Relaxed crystal structures

Ba5Ni2Bi (I4/mcm), relaxed in r2SCAN:
{"group": "I4/mcm", "cell": {"a": 8.775, "c": 15.657}, "sites": [["Ba", "4c", 0, 0, 0], ["Ba", "16l", 0.168, 0.668, 0.1365], ["Ni", "8h", 0.4066, 0.9066, 0], ["Bi", "4a", 0, 0, 0.25]]}

Ba6NiBi2 (Amm2), relaxed in r2SCAN:
{"group": "Amm2", "cell": {"a": 5.115, "b": 16.048, "c": 9.35}, "sites": [["Ba", "2a", 0, 0, 0], ["Ba", "2b", 0.5, 0, 0.3347], ["Ba", "4d", 0, 0.2104, 0.376], ["Ba", "4e", 0.5, 0.1192, 0.7111], ["Ni", "2a", 0, 0, 0.6349], ["Bi", "4e", 0.5, 0.1689, 0.088]]}

Ba5NiBi3 (P63/mcm), relaxed in r2SCAN:
{"group": "P6_3/mcm", "cell": {"a": 10.272, "c": 8.013}, "sites": [["Ba", "4d", "1/3", "2/3", 0], ["Ba", "6g", 0.2554, 0, 0.25], ["Bi", "6g", 0.6089, 0, 0.25], ["Ni", "2b", 0, 0, 0]]}

La6Ni2Bi (Immm), relaxed in r2SCAN:
{"group": "Immm", "cell": {"a": 9.429, "b": 10.99, "c": 10.61}, "sites": [["La", "8n", 0.2988, 0.1794, 0], ["La", "8m", 0.3101, 0, 0.3232], ["La", "8l", 0, 0.2163, 0.209], ["Ni", "4j", 0.5, 0, 0.12], ["Ni", "4g", 0, 0.3763, 0], ["Bi", "2a", 0, 0, 0], ["Bi", "2c", 0.5, 0.5, 0]]}

La3NiBi (Pnma), relaxed in r2SCAN:
{"group": "Pnma", "cell": {"a": 8.764, "b": 10.689, "c": 6.668}, "sites": [["La", "4c", 0.4797, 0.25, 0.0958], ["La", "8d", 0.3204, 0.0422, 0.6416], ["Ni", "4b", 0, 0, 0.5], ["Bi", "4c", 0.1118, 0.25, 0.919]]}

La3NiBi (Pnma), relaxed in r2SCAN:
{"group": "Pnma", "cell": {"a": 8.383, "b": 4.882, "c": 15.185}, "sites": [["La", "4c", 0.0461, 0.25, 0.0944], ["La", "4c", 0.1445, 0.25, 0.507], ["La", "4c", 0.2901, 0.25, 0.7931], ["Ni", "4c", 0.17, 0.25, 0.9398], ["Bi", "4c", 0.4262, 0.25, 0.1813]]}

La5NiBi3 (P-62m), relaxed in r2SCAN:
{"group": "P-62m", "cell": {"a": 9.837, "c": 6.724}, "sites": [["La", "3f", 0.2356, 0, 0], ["La", "3g", 0.7463, 0, 0.5], ["La", "4h", "1/3", "2/3", 0.2492], ["Ni", "2e", 0, 0, 0.3058], ["Bi", "3f", 0.6088, 0, 0], ["Bi", "3g", 0.3845, 0, 0.5]]}

La5NiBi2 (Pnma), relaxed in r2SCAN:
{"group": "Pnma", "cell": {"a": 12.937, "b": 9.428, "c": 8.506}, "sites": [["La", "8d", 0.0583, 0.0207, 0.1852], ["La", "4c", -0.0008, 0.25, 0.5223], ["La", "4c", 0.1962, 0.25, 0.8616], ["La", "4c", 0.3071, 0.25, 0.3778], ["Bi", "8d", 0.3247, 0.0033, 0.0803], ["Ni", "4c", 0.4926, 0.25, 0.5474]]}

Y5NiBi2 (Pnma), relaxed in PBEsol:
{"group": "Pnma", "cell": {"a": 12.151, "b": 8.86, "c": 7.906}, "sites": [["Y", "8d", 0.0645, 0.0412, 0.1789], ["Y", "4c", -0.0009, 0.25, 0.5469], ["Y", "4c", 0.2045, 0.25, 0.8444], ["Y", "4c", 0.3055, 0.25, 0.3793], ["Bi", "8d", 0.3268, 0.0093, 0.0726], ["Ni", "4c", 0.4881, 0.25, 0.5765]]}

Nd5NiBi2 (Pbam), relaxed in r2SCAN:
{"group": "Pbam", "cell": {"a": 8.329, "b": 12.676, "c": 4.62}, "sites": [["Nd", "2a", 0, 0, 0], ["Nd", "4g", 0.1352, 0.3025, 0], ["Nd", "4h", 0.1819, 0.5591, 0.5], ["Ni", "2c", 0, 0.5, 0], ["Bi", "4h", 0.078, 0.8251, 0.5]]}

Tb5NiBi2 (Pnma), relaxed in r2SCAN:
{"group": "Pnma", "cell": {"a": 12.365, "b": 8.874, "c": 8.084}, "sites": [["Tb", "8d", 0.0642, 0.0379, 0.1781], ["Tb", "4c", -0.0011, 0.25, 0.5459], ["Tb", "4c", 0.201, 0.25, 0.8446], ["Tb", "4c", 0.3094, 0.25, 0.3769], ["Bi", "8d", 0.326, 0.0079, 0.0693], ["Ni", "4c", 0.4896, 0.25, 0.5707]]}

La2NiBi (Pnma), relaxed in PBEsol:
{"group": "Pnma", "cell": {"a": 8.318, "b": 4.535, "c": 11.734}, "sites": [["La", "4c", 0.2237, 0.25, 0.9491], ["La", "4c", 0.4566, 0.25, 0.1978], ["Ni", "4c", 0.0623, 0.25, 0.5186], ["Bi", "4c", 0.3352, 0.25, 0.6579]]}

Sr2NiBi (Pnma), relaxed in PBEsol:
{"group": "Pnma", "cell": {"a": 8.56, "b": 4.517, "c": 12.328}, "sites": [["Sr", "4c", 0.2091, 0.25, 0.9521], ["Sr", "4c", 0.4678, 0.25, 0.202], ["Ni", "4c", 0.0594, 0.25, 0.525], ["Bi", "4c", 0.321, 0.25, 0.6567]]}

La4NiBi2 (I-42d), relaxed in PBEsol:
{"group": "I-42d", "cell": {"a": 9.16, "c": 10.092}, "sites": [["La", "16e", 0.0732, 0.7883, 0.296], ["Ni", "4a", 0, 0, 0], ["Bi", "8d", 0.6033, 0.25, 0.125]]}

Sm5NiBi2 (Pbam), relaxed in r2SCAN:
{"group": "Pbam", "cell": {"a": 8.194, "b": 12.484, "c": 4.567}, "sites": [["Sm", "2a", 0, 0, 0], ["Sm", "4g", 0.135, 0.3029, 0], ["Sm", "4h", 0.181, 0.5595, 0.5], ["Ni", "2c", 0, 0.5, 0], ["Bi", "4h", 0.0769, 0.8257, 0.5]]}

Sm5NiBi2 (I4/mcm), relaxed in r2SCAN:
{"group": "I4/mcm", "cell": {"a": 12.109, "c": 6.377}, "sites": [["Sm", "16k", 0.0697, 0.1955, 0], ["Sm", "4b", 0, 0.5, 0.25], ["Bi", "8h", 0.1637, 0.6637, 0], ["Ni", "4a", 0, 0, 0.25]]}
